Relaxed surfaces of In2S3ZnTe (P3m1)

Miller indices refer to the conventional cell with roughly a = 4.0 Å, c = 12.9 Å. A slab's termination, or an adsorbate's site, needn't be the most stable one. Unless it was free, the lattice is the bulk crystal's, which may come from another functional.

A (0001) slab (2 In, 3 S, 1 Te and 1 Zn atoms), relaxed in r2SCAN+rVV10 with the first 3 atoms held:
7
Lattice="4.0211 0 0 -2.0106 3.4824 0 0 0 23.8816" pbc="T T F"
S 2.011 1.161 10.589
In 0 0 12.031
S 0 2.322 13.254
S 0 2.322 7.144
In 2.011 1.161 8.132
Zn 0 2.322 15.68
Te 0 0 16.755
